Relaxed surfaces of BeI2 (Ibam)

Miller indices refer to the conventional cell with roughly a = 5.8 Å, b = 11.2 Å, c = 6.0 Å. A slab's termination, or an adsorbate's site, needn't be the most stable one. Unless it was free, the lattice is the bulk crystal's, which may come from another functional.

A (110) slab (6 Be and 12 I atoms), relaxed in r2SCAN+rVV10:
18
Lattice="6.0108 0 0 -3.0054 6.406 0 0 0 28.4911" pbc="T T F"
I 0 3.165 7.098
I 3.005 5.478 8.395
Be -1.503 3.658 8.927
Be 1.503 3.658 8.927
I 3.005 1.828 9.431
I 0 4.176 10.754
I 0 0.246 12.436
I 3.005 2.622 13.674
Be 1.503 0.812 14.246
Be 4.508 0.812 14.246
I 0 5.408 14.817
I 0 1.378 16.055
I 3.005 3.854 17.737
I 0 6.202 19.06
Be -1.502 4.372 19.564
Be 1.502 4.372 19.564
I 0 2.552 20.096
I 3.005 4.865 21.393

A (010) slab (6 Be and 12 I atoms), relaxed in r2SCAN+rVV10:
18
Lattice="6.0108 0 0 0 5.9862 0 0 0 28.2941" pbc="T T F"
I 3.005 1.329 7.106
I 0 4.657 7.106
Be 1.503 0 8.458
Be 4.508 0 8.458
I 0 1.336 9.806
I 3.005 4.65 9.806
I 3.005 1.654 12.802
I 0 4.332 12.802
Be 1.503 2.993 14.147
Be 4.508 2.993 14.147
I 0 1.654 15.492
I 3.005 4.332 15.492
I 3.005 1.336 18.488
I 0 4.65 18.488
Be 1.503 0 19.837
Be 4.508 0 19.837
I 0 1.329 21.188
I 3.005 4.657 21.188

A (100) slab (10 Be and 20 I atoms), relaxed in r2SCAN+rVV10:
30
Lattice="6.0108 0 0 0 11.3275 0 0 0 28.9337" pbc="T T F"
I 0 1.331 7.075
I 3.005 9.996 7.075
Be 1.503 0 8.424
Be 4.508 0 8.424
I 3.005 1.354 9.754
I 0 9.974 9.754
I 0 4.338 10.121
I 3.005 6.99 10.121
Be 1.503 5.664 11.475
Be 4.508 5.664 11.475
I 3.005 4.318 12.814
I 0 7.01 12.814
I 0 1.338 13.121
I 3.005 9.989 13.121
Be 1.503 0 14.467
Be 4.508 0 14.467
I 3.005 1.338 15.813
I 0 9.989 15.813
I 0 4.318 16.12
I 3.005 7.01 16.12
Be 1.503 5.664 17.458
Be 4.508 5.664 17.458
I 3.005 4.338 18.813
I 0 6.99 18.813
I 0 1.354 19.179
I 3.005 9.974 19.179
Be 1.503 0 20.51
Be 4.508 0 20.51
I 3.005 1.331 21.859
I 0 9.996 21.859

A (120) slab (12 Be and 24 I atoms), relaxed in r2SCAN+rVV10:
36
Lattice="6.0108 0 0 0 16.4819 0 0 0 28.3597" pbc="T T F"
I 3.005 12.206 7.168
I 0 10.253 8.988
Be 1.503 12.149 9.06
Be 4.507 12.149 9.06
I 0 14.044 9.103
I 0 1.845 9.203
I 3.005 12.111 10.958
I 3.005 16.338 11.021
Be 1.503 1.752 11.096
Be 4.508 1.752 11.096
I 3.005 3.646 11.147
I 3.005 7.89 11.208
I 0 1.684 12.991
I 0 5.912 13.004
Be 1.502 7.806 13.102
Be 4.509 7.806 13.102
I 0 9.701 13.199
I 0 13.921 13.363
I 3.005 7.716 14.996
I 3.005 11.936 15.161
Be 1.503 13.831 15.257
Be 4.507 13.831 15.257
I 3.005 3.471 15.368
I 3.005 15.724 15.356
I 0 1.509 17.212
I 0 13.747 17.151
Be 1.503 3.403 17.264
Be 4.508 3.403 17.264
I 0 5.299 17.339
I 0 9.526 17.402
I 3.005 3.31 19.157
I 3.005 7.593 19.257
Be 1.502 9.488 19.299
Be 4.509 9.488 19.299
I 3.005 11.384 19.372
I 0 9.431 21.192

A (130) slab (10 Be and 20 I atoms), relaxed in r2SCAN+rVV10:
30
Lattice="6.0108 0 0 -3.0054 10.6163 0 0 0 30.7572" pbc="T T F"
I 0 5.888 7.156
I 3.005 3.639 8.593
Be -1.502 5.49 9.007
Be 1.502 5.49 9.007
I 3.005 7.348 9.388
I 0 0.922 10.308
I 0 5.109 10.868
I 0 9.261 11.68
Be 1.505 0.482 12.151
Be 4.506 0.482 12.151
I 3.005 2.321 12.622
I 3.005 6.429 13.522
I 0 0.041 13.996
I 0 4.183 14.997
Be -1.502 6.043 15.379
Be 1.502 6.043 15.379
I 0 7.903 15.76
I 3.005 1.429 16.761
I 3.005 5.658 17.235
I 3.005 9.765 18.136
Be 1.501 0.988 18.606
Be 4.51 0.988 18.606
I 0 2.826 19.078
I 0 6.978 19.889
I 3.005 0.548 20.45
I 3.005 4.739 21.369
Be -1.502 6.596 21.75
Be 1.502 6.596 21.75
I 3.005 8.448 22.164
I 0 6.199 23.601
